Relaxed point defects in Dy2FeN3 (Immm)

Each is one defect in a periodic cell, named by the atoms that it adds and removes. Nearby atoms may have rearranged, and its site needn't be the most stable one. Unless it was free, the lattice is the bulk crystal's, which may come from another functional.

One interstitial H atom (Dy16Fe8HN24, net moment 1 μB), relaxed in r2SCAN with the lattice free:
49
Lattice="-1.6888 5.4645 6.1299 1.6889 -5.4646 6.1299 10.1295 -3.6441 0.0001" pbc="T T T"
Dy 1.704 -1.8 1.824
Dy 5.06 -1.807 1.825
Dy 8.439 -1.815 1.825
N 6.765 -3.639 1.949
N 10.113 -3.642 1.962
N 3.397 0.001 2.032
N 8.444 -5.463 4.145
N 1.687 -1.825 4.146
N 5.068 -1.834 4.149
N 8.447 -1.816 4.144
N 1.682 1.833 4.144
Dy 3.391 -3.66 4.279
Dy 6.749 -3.66 4.271
Dy -0.002 0.009 4.288
Dy 3.38 -0.001 4.29
Dy 6.75 -0.006 4.282
N 8.437 -7.282 6.115
H 3.437 -5.466 6.116
Fe 5.037 -5.464 6.114
Fe 8.434 -5.465 6.115
N 5.098 -3.651 6.115
N 1.659 -3.639 6.115
N 8.439 -3.642 6.115
Fe 1.68 -1.818 6.115
Fe 5.076 -1.831 6.115
Fe 8.44 -1.821 6.115
N 1.667 0.004 6.115
N 5.089 -0.002 6.115
N 8.411 -0.001 6.115
Fe 1.687 1.831 6.115
Fe 5.076 1.825 6.115
N 1.725 3.65 6.115
Dy -0.002 0.009 7.943
Dy 3.38 -0.001 7.941
Dy 6.75 -0.006 7.948
Dy 3.392 -3.66 7.951
Dy 6.749 -3.66 7.959
N 8.444 -5.463 8.085
N 1.688 -1.825 8.084
N 5.069 -1.834 8.082
N 8.447 -1.816 8.087
N 1.682 1.833 8.086
N 3.398 0.001 10.198
N 6.765 -3.639 10.281
N 10.113 -3.642 10.268
Dy 1.704 -1.801 10.406
Dy 5.06 -1.807 10.405
Dy 8.439 -1.815 10.406
Fe 0.002 0.002 12.245

One interstitial B atom (BDy24Fe12N36, net moment 2 μB), relaxed in r2SCAN with the lattice free:
73
Lattice="-6.7424 7.3324 -0.0389 -8.4279 -1.8017 -6.1565 -8.4186 -1.8557 6.1608" pbc="T T T"
Fe -11.795 1.863 -6.151
Fe -8.426 -1.799 -6.133
Dy -10.11 0.028 -4.315
Dy -13.506 3.678 -4.314
N -11.798 1.876 -4.164
N -15.196 5.513 -4.196
N -11.788 5.535 -4.107
N -16.843 0.002 -1.964
N -13.485 0.026 -1.993
N -10.136 -0.004 -1.97
N -6.774 0.02 -2.02
N -3.344 0.019 -1.989
N -16.867 3.659 -1.979
N -13.483 3.657 -1.977
N -10.113 3.667 -1.973
N -6.726 3.683 -2
Dy -11.781 -1.836 -1.851
Dy -15.178 5.508 -1.86
Dy -8.399 5.517 -1.862
Dy -11.801 5.551 -1.853
Dy -15.192 -1.808 -1.843
Dy -15.165 1.849 -1.818
Dy -11.801 1.816 -1.829
Dy -8.423 1.833 -1.821
Dy -5.071 1.824 -1.816
Dy -18.476 1.799 -1.703
N -13.463 -1.87 -0.116
Fe -6.834 0.072 -0.075
Fe -3.287 0.052 -0.062
Fe -13.415 3.672 -0.058
Fe -10.168 3.677 -0.061
N -13.56 5.519 -0.071
N -16.845 -1.826 0.02
N -10.108 -1.833 0.01
Fe -16.827 -0.01 0.024
Fe -13.49 -0.042 -0.032
Fe -10.092 -0.006 -0.015
N -20.219 1.826 -0.011
N -16.814 1.832 0.028
N -13.485 1.832 0.039
N -10.118 1.84 0.017
N -3.342 1.846 0.001
N -6.775 1.877 -0.01
Fe -16.833 3.674 0.008
Fe -6.774 3.677 0.005
N -10.052 5.52 -0.048
N -6.768 5.508 0.005
Fe -20.215 3.654 0.168
Dy -11.864 5.995 1.46
Dy -11.772 -1.846 1.842
Dy -8.403 -1.78 1.839
Dy -11.802 1.653 1.802
Dy -15.179 1.768 1.832
Dy -8.425 1.812 1.84
Dy -5.061 1.911 1.828
Dy -8.457 5.517 1.828
Dy -15.172 -1.834 1.86
Dy -18.529 1.809 1.857
N -13.478 -0.065 1.968
N -16.821 0.018 1.991
N -10.08 -0.026 1.984
N -6.807 0.111 2.009
N -3.332 0.074 1.963
N -16.772 3.673 1.969
N -10.422 3.709 2.039
N -6.795 3.683 1.985
N -13.053 3.766 2.008
B -11.732 4.1 2.639
N -11.75 5.153 3.688
N -11.791 1.771 4.193
N -15.129 5.474 4.161
Dy -10.097 -0.007 4.337
Dy -13.502 3.614 4.423

One interstitial C atom (CDy24Fe12N36, net moment 0.9 μB), relaxed in r2SCAN with the lattice free:
73
Lattice="-6.7791 7.3007 -0.0367 -8.4735 -1.795 -6.1618 -8.4715 -1.8526 6.177" pbc="T T T"
Dy -10.145 0.025 -4.34
Dy -13.522 3.656 -4.347
N -11.852 1.847 -4.176
N -15.287 5.483 -4.212
N -11.845 -2.067 -3.886
N -16.937 -0.008 -1.99
N -13.536 -0.013 -1.994
N -10.172 0.005 -1.987
N -6.802 0.004 -1.999
N -20.376 3.614 -1.969
N -16.891 3.602 -1.964
N -6.794 3.648 -2.01
N -13.544 3.654 -2.006
Dy -5.132 1.873 -1.928
N -10.166 3.754 -1.938
Dy -11.88 5.495 -1.902
Dy -8.461 5.497 -1.899
Dy -15.244 -1.831 -1.827
Dy -8.472 -1.814 -1.83
Dy -18.642 1.81 -1.826
Dy -15.227 1.793 -1.823
Dy -11.862 1.824 -1.849
Dy -8.482 1.831 -1.845
Dy -11.861 -1.848 -1.692
Fe -3.395 0.272 -0.497
N -16.954 -1.838 0.005
N -13.609 -1.83 0.002
N -10.117 -1.83 -0.002
Fe -20.328 0.014 0.002
Fe -16.953 -0.018 0.002
Fe -13.576 0.001 -0.008
Fe -10.144 0.012 -0.011
Fe -6.762 -0.012 -0.013
N -20.325 1.833 0.01
N -16.948 1.803 0.006
N -13.554 1.821 -0.025
N -10.162 1.846 -0.023
N -6.776 1.814 -0.02
N -3.39 1.908 -0.032
Fe -20.365 3.631 -0.012
Fe -16.912 3.62 -0.013
Fe -13.556 3.645 -0.042
Fe -10.163 3.649 0.04
Fe -6.773 3.633 -0.035
N -13.547 5.465 -0.026
N -6.783 5.455 -0.016
Fe -6.799 7.284 -0.038
N -10.156 5.619 0.159
C -3.379 -0.534 1.006
Dy -11.87 -1.851 1.746
Dy -15.262 -1.85 1.838
Dy -18.639 1.816 1.834
Dy -15.257 1.815 1.816
Dy -11.868 1.801 1.82
Dy -8.452 1.789 1.819
Dy -5.098 1.811 1.818
Dy -15.273 5.455 1.8
N -13.585 0.008 1.948
N -10.137 0.013 1.945
Dy -11.989 5.336 1.904
Dy -8.335 5.327 1.912
N -16.99 -0.031 1.99
N -6.742 -0.015 1.982
N -20.365 3.638 1.959
N -16.925 3.632 1.952
N -13.573 3.617 1.975
N -10.157 3.64 1.982
N -6.731 3.593 1.979
N -11.862 -1.891 3.916
N -15.244 5.442 4.145
N -11.86 1.807 4.154
Dy -10.119 0.022 4.256
Dy -13.569 3.609 4.339

One interstitial Cu atom (CuDy24Fe12N36), relaxed in r2SCAN with the lattice free:
73
Lattice="-6.7789 7.3804 0 -8.4745 -1.8458 -6.1036 -8.4745 -1.8458 6.1036" pbc="T T T"
Dy -10.158 0.492 -4.344
Dy -13.556 3.698 -4.306
N -11.897 1.923 -4.161
Cu -10.167 -1.848 -4.065
N -15.093 5.549 -4.142
N -16.946 -0.01 -1.992
N -13.556 -0.005 -1.975
N -6.768 -0.007 -1.98
N -3.377 -0.003 -1.97
N -10.163 0.053 -2.031
N -16.95 3.631 -2.031
N -20.345 3.691 -1.98
N -13.557 3.689 -1.975
N -10.167 3.694 -1.992
N -6.768 3.686 -1.985
Dy -15.254 -1.861 -1.834
Dy -11.9 -1.852 -1.822
Dy -18.665 1.811 -1.82
Dy -15.226 1.816 -1.824
Dy -5.072 1.825 -1.844
Dy -11.888 1.868 -1.824
Dy -8.448 1.872 -1.82
Dy -15.214 5.536 -1.822
Dy -11.859 5.545 -1.834
Dy -8.471 5.54 -1.823
N -10.167 -1.848 -0.067
Fe -16.904 0.032 -0.066
Fe -10.173 -0.007 -0.059
Fe -16.941 3.691 -0.059
Fe -10.21 3.652 -0.066
Fe -6.73 3.659 -0.06
N -16.933 -1.821 -0.012
N -13.559 -1.843 -0.017
Fe -13.558 -0.004 -0.015
Fe -6.771 -0.014 -0.026
Fe -3.375 -0.006 -0.011
N -13.557 1.842 -0.013
N -10.181 1.824 -0.038
N -6.759 1.824 -0.032
N -20.355 1.86 -0.032
N -16.932 1.86 -0.038
N -3.393 1.863 -0.008
Fe -20.342 3.698 -0.026
Fe -13.555 3.688 -0.015
N -13.554 5.527 -0.017
N -10.18 5.505 -0.012
N -6.771 5.513 -0.008
Dy -15.239 -1.835 1.796
Dy -11.853 -1.838 1.792
Dy -8.474 1.731 1.785
Dy -11.871 1.824 1.796
Dy -5.083 1.832 1.797
Dy -15.242 1.86 1.796
Dy -18.639 1.953 1.785
Dy -8.481 5.038 1.759
Dy -15.261 5.522 1.792
Dy -11.875 5.519 1.796
N -13.549 -0.006 1.947
N -10.166 -0.023 1.935
N -6.788 -0.017 1.945
N -16.902 0.087 1.944
N -10.212 3.597 1.944
N -6.742 3.607 1.943
N -20.326 3.701 1.945
N -16.947 3.707 1.935
N -13.565 3.69 1.947
N -3.546 -0.019 1.961
N -8.483 -1.848 4.134
N -11.87 1.844 4.119
Dy -10.167 -0.01 4.28
Dy -13.567 3.704 4.26
Fe -11.909 1.871 6.044
Fe -8.485 -1.845 6.093

One interstitial O atom (Dy24Fe12N36O), relaxed in r2SCAN with the lattice free:
73
Lattice="-6.8096 7.2895 0 -8.5136 -1.8236 -6.1087 -8.5136 -1.8236 6.1087" pbc="T T T"
Dy -10.189 0.013 -4.271
Dy -13.603 3.641 -4.283
N -11.925 1.812 -4.151
N -15.309 5.456 -4.157
N -11.792 -1.824 -4.113
N -17.026 0.012 -1.965
N -13.621 -0.013 -1.995
N -10.228 0.009 -1.959
N -6.935 -0.001 -2.002
N -17.024 3.628 -1.965
N -6.785 3.623 -1.97
N -20.429 3.653 -1.995
N -13.611 3.652 -1.965
N -10.238 3.665 -1.97
Dy -15.335 -1.828 -1.829
Dy -11.906 -1.821 -1.829
Dy -18.734 1.84 -1.834
Dy -15.316 1.801 -1.834
Dy -11.934 1.823 -1.832
Dy -8.544 1.833 -1.846
Dy -5.106 1.773 -1.777
Dy -15.348 5.452 -1.844
Dy -11.917 5.515 -1.777
Dy -8.479 5.455 -1.846
N -17.008 -1.825 -0.003
N -13.62 -1.824 -0.003
N -10.232 -1.824 -0.003
Fe -20.399 0.006 -0.003
Fe -17.019 0.007 -0.003
Fe -13.62 -0.016 -0.003
Fe -10.225 0.005 -0.003
Fe -6.955 -0.002 -0.003
O -5.107 -0.001 -0.003
Fe -3.258 0 -0.003
N -20.432 1.831 -0.003
N -17.025 1.82 -0.003
N -13.618 1.81 -0.003
N -10.255 1.828 -0.003
N -6.987 1.836 -0.003
N -3.231 1.842 -0.003
Fe -17.031 3.634 -0.003
Fe -13.651 3.635 -0.003
Fe -10.204 3.645 -0.003
Fe -6.819 3.643 -0.003
Fe -20.43 3.656 -0.003
N -13.792 5.446 -0.003
N -10.036 5.452 -0.003
N -6.768 5.46 -0.003
Dy -15.335 -1.828 1.823
Dy -11.906 -1.821 1.823
Dy -18.734 1.84 1.827
Dy -15.316 1.801 1.827
Dy -11.934 1.823 1.825
Dy -8.544 1.833 1.839
Dy -5.106 1.773 1.77
Dy -15.348 5.452 1.837
Dy -11.917 5.515 1.77
Dy -8.479 5.455 1.839
N -17.026 0.012 1.958
N -13.621 -0.013 1.989
N -10.228 0.009 1.952
N -6.935 -0.001 1.995
N -17.024 3.628 1.958
N -6.785 3.623 1.963
N -20.429 3.653 1.989
N -13.611 3.652 1.958
N -10.238 3.665 1.963
N -11.792 -1.824 4.106
N -11.925 1.812 4.144
N -15.309 5.456 4.15
Dy -10.189 0.013 4.265
Dy -13.603 3.641 4.276
Fe -15.312 5.459 6.105

One interstitial Ag atom (AgDy24Fe12N36), relaxed in r2SCAN with the lattice free:
73
Lattice="-6.8174 7.4032 0 -8.5295 -1.8575 -6.0964 -8.5295 -1.8575 6.0964" pbc="T T T"
Dy -10.205 0.585 -4.352
Dy -13.63 3.693 -4.301
N -11.974 1.933 -4.154
N -14.996 5.575 -4.144
Ag -10.233 -1.861 -4.015
N -10.218 0.067 -2.053
N -17.066 3.615 -2.053
N -17.06 -0.02 -1.993
N -13.649 -0.007 -1.966
N -6.796 -0.005 -1.97
N -3.397 -0.004 -1.963
N -20.487 3.687 -1.97
N -13.635 3.689 -1.966
N -10.224 3.701 -1.993
N -6.809 3.698 -1.98
Dy -15.367 -1.879 -1.833
Dy -12.039 -1.876 -1.809
Dy -18.79 1.795 -1.815
Dy -15.318 1.814 -1.822
Dy -5.1 1.83 -1.84
Dy -11.965 1.868 -1.822
Dy -8.494 1.886 -1.815
Dy -15.244 5.558 -1.809
Dy -11.917 5.56 -1.833
Dy -8.518 5.568 -1.809
N -10.233 -1.861 -0.093
Fe -16.997 0.035 -0.076
Fe -10.239 -0.02 -0.081
Fe -10.286 3.647 -0.076
Fe -17.044 3.702 -0.081
Fe -6.765 3.666 -0.063
N -13.65 -1.856 -0.017
N -17.03 -1.827 -0.013
Fe -13.645 -0.006 -0.011
Fe -6.815 -0.015 -0.02
Fe -3.447 -0.012 0
N -13.642 1.841 -0.01
N -10.252 1.816 -0.046
N -6.802 1.827 -0.031
N -20.481 1.854 -0.031
N -17.031 1.865 -0.046
N -3.42 1.868 -0.001
Fe -23.836 3.694 0
Fe -20.468 3.696 -0.02
Fe -13.638 3.687 -0.011
N -13.634 5.537 -0.017
N -10.253 5.509 -0.013
N -6.804 5.528 -0.001
Dy -8.548 4.954 1.745
Dy -15.314 -1.829 1.794
Dy -11.923 -1.849 1.79
Dy -8.538 1.697 1.782
Dy -11.947 1.811 1.795
Dy -5.124 1.846 1.796
Dy -15.336 1.87 1.795
Dy -18.745 1.985 1.782
Dy -15.36 5.53 1.79
Dy -11.969 5.511 1.794
N -13.619 -0.007 1.948
N -10.234 -0.039 1.93
N -6.875 -0.027 1.944
N -16.983 0.101 1.942
N -10.3 3.58 1.942
N -6.78 3.606 1.942
N -20.408 3.708 1.944
N -17.049 3.72 1.93
N -13.664 3.689 1.948
N -3.758 -0.036 1.953
N -8.539 -1.86 4.133
N -11.945 1.841 4.117
Dy -10.236 -0.029 4.288
Dy -13.653 3.709 4.257
Fe -11.989 1.873 6.034

One interstitial F atom (Dy24FFe12N36, net moment 1 μB), relaxed in r2SCAN with the lattice free:
73
Lattice="-6.7912 7.2881 0 -8.49 -1.8228 -6.1266 -8.49 -1.8228 6.1266" pbc="T T T"
Dy -10.161 0.022 -4.266
Dy -13.569 3.634 -4.288
N -15.275 5.451 -4.161
N -11.783 -1.827 -4.126
N -11.89 1.811 -4.146
N -13.572 -0.004 -1.973
N -10.19 0.008 -1.95
N -6.855 -0.002 -2.047
N -3.293 -0.004 -1.977
N -20.366 3.642 -1.973
N -16.971 3.633 -1.954
N -6.762 3.619 -1.966
N -13.566 3.655 -1.961
N -10.201 3.658 -1.963
N -16.979 0.013 -1.947
Dy -15.288 -1.829 -1.813
Dy -11.867 -1.821 -1.817
Dy -8.499 -1.822 -1.844
Dy -18.675 1.831 -1.82
Dy -15.27 1.809 -1.814
Dy -11.891 1.829 -1.818
Dy -8.501 1.818 -1.844
Dy -5.106 1.785 -1.81
Dy -8.455 5.438 -1.843
Dy -11.899 5.496 -1.81
N -16.989 -1.827 0.012
N -13.552 -1.825 0.012
N -10.192 -1.82 0.012
Fe -20.351 -0.004 0.012
Fe -16.975 0.004 0.012
Fe -13.569 -0.009 0.012
Fe -10.172 0.006 0.012
Fe -7.049 -0.003 0.012
F -5.099 -0.006 0.012
Fe -3.156 -0.005 0.012
N -20.376 1.821 0.012
N -16.97 1.823 0.012
N -13.576 1.818 0.012
N -10.207 1.828 0.012
N -6.948 1.824 0.012
N -3.24 1.829 0.012
Fe -20.363 3.649 0.012
Fe -16.976 3.639 0.012
Fe -10.172 3.646 0.012
Fe -6.795 3.627 0.012
Fe -13.603 3.651 0.012
N -13.738 5.456 0.012
N -10.021 5.455 0.012
N -6.762 5.452 0.012
Fe -6.809 7.277 0.012
Dy -15.288 -1.829 1.837
Dy -11.867 -1.821 1.841
Dy -18.675 1.831 1.844
Dy -15.27 1.809 1.838
Dy -11.891 1.829 1.842
Dy -5.106 1.785 1.834
Dy -11.899 5.496 1.834
Dy -8.499 -1.822 1.868
Dy -8.501 1.818 1.867
Dy -8.455 5.438 1.867
N -16.979 0.013 1.971
N -13.572 -0.004 1.997
N -10.19 0.008 1.974
N -20.366 3.642 1.996
N -16.971 3.633 1.977
N -6.762 3.619 1.99
N -13.566 3.655 1.985
N -10.201 3.658 1.986
N -6.855 -0.002 2.07
N -11.89 1.811 4.169
N -15.275 5.451 4.185
Dy -10.161 0.022 4.289
Dy -13.569 3.634 4.311

One interstitial P atom (Dy24Fe12N36P), relaxed in r2SCAN with the lattice free:
73
Lattice="-6.7475 7.2966 0 -8.4356 -1.8254 -6.2589 -8.4356 -1.8255 6.2589" pbc="T T T"
Fe -15.226 5.455 -6.197
Dy -10.171 0.022 -4.38
Dy -13.533 3.671 -4.383
N -11.798 1.921 -4.294
N -8.513 -1.831 -4.219
N -11.809 5.46 -4.108
N -13.497 -0.443 -2.509
N -10.128 3.605 -2.058
N -16.855 0.004 -1.962
N -10.159 -0.024 -1.977
N -6.765 -0.011 -2.005
N -3.347 0.006 -2.005
N -16.876 3.636 -1.962
N -13.517 3.62 -2.041
Dy -18.517 1.823 -1.881
Dy -15.214 1.818 -1.881
Dy -11.76 1.845 -1.875
Dy -8.445 1.843 -1.853
Dy -8.415 5.448 -1.853
Dy -5.058 1.887 -1.846
Dy -15.181 5.445 -1.85
Dy -11.802 5.404 -1.846
Dy -15.331 -1.823 -1.561
Dy -11.652 -1.833 -1.561
Fe -6.714 -0.014 -0.117
Fe -3.399 0.008 -0.117
Fe -20.181 0.098 -0.091
N -13.496 1.737 -0.148
N -6.797 1.833 -0.058
N -20.235 1.903 -0.148
Fe -13.551 3.542 -0.091
Fe -10.04 3.595 -0.065
Fe -6.82 3.696 -0.065
N -10.063 5.458 -0.058
N -13.492 -1.828 0.045
N -16.866 1.82 0.041
N -10.083 1.8 0.009
N -3.317 1.859 -0.041
N -13.543 5.432 -0.041
N -6.777 5.491 0.009
N -16.965 -1.819 0.086
N -10.018 -1.837 0.086
Fe -16.904 0.021 0.075
Fe -10.07 0.011 0.062
Fe -16.827 3.619 0.075
Fe -13.487 -0.03 0.289
Fe -20.245 3.67 0.289
Dy -5.086 2.213 1.524
Dy -11.774 5.078 1.524
Dy -15.228 -1.825 1.948
Dy -11.755 -1.831 1.948
Dy -18.547 1.813 1.898
Dy -15.184 1.827 1.898
Dy -11.762 1.795 1.876
Dy -8.398 1.879 1.854
Dy -15.125 5.444 1.879
Dy -8.462 5.412 1.854
N -16.907 -0.016 2.04
N -10.035 0 2.039
N -6.467 -0.003 1.959
N -3.645 -0.002 1.959
N -13.498 3.544 1.965
N -16.825 3.657 2.04
N -10.071 3.579 2.054
N -6.789 3.712 2.054
N -13.486 0.006 2.151
P -5.056 -0.003 2.837
N -11.799 5.909 3.75
N -11.778 1.846 4.217
N -15.168 1.861 4.2
N -8.389 -1.807 4.282
Dy -10.115 0.021 4.409
Dy -13.536 3.621 4.384
